Relaxed surfaces of Gd2Ni7 (R-3m)

Miller indices refer to the conventional cell with roughly a = 5.0 Å, c = 36.1 Å. A slab's termination, or an adsorbate's site, needn't be the most stable one. Unless it was free, the lattice is the bulk crystal's, which may come from another functional.

A (0001) slab with O added as an adsorbate (Gd8Ni28O, net moment 48.6 μB), relaxed in RPBE with the first 27 atoms held:
37
Lattice="5.0135 0 0 0 8.6836 0 0 0 27.6362" pbc="T T F"
Ni 0 8.655 6.65
Gd 2.507 1.427 7.028
Gd 0 5.799 7.102
Ni 0 1.463 8.552
Ni 1.254 3.632 8.568
Ni 3.76 3.632 8.568
Ni 2.507 5.781 8.599
Ni 1.26 7.94 8.585
Ni 3.754 7.94 8.585
Ni 0 2.888 10.545
Ni 0 0.015 10.569
Ni 2.507 4.327 10.557
Ni 2.507 7.241 10.564
Gd 2.507 1.445 10.668
Gd 0 5.79 10.689
Ni 0 1.447 12.568
Ni 1.251 3.618 12.564
Ni 3.762 3.618 12.564
Ni 2.507 5.789 12.568
Ni 1.251 7.96 12.572
Ni 3.762 7.96 12.572
Gd 0 5.788 14.447
Gd 2.507 1.449 14.468
Ni 0 0.006 14.591
Ni 0 2.88 14.567
Ni 2.507 4.337 14.572
Ni 2.507 7.251 14.579
Ni 1.266 3.628 16.531
Ni 3.747 3.628 16.532
Ni 2.509 5.812 16.518
Ni 5.012 1.443 16.609
Ni 1.273 8.005 16.554
Ni 3.743 8.004 16.555
Gd 2.506 1.498 18.106
Gd 0.005 5.822 18.244
Ni 0.001 2.968 18.51
O 0.008 4.326 19.673
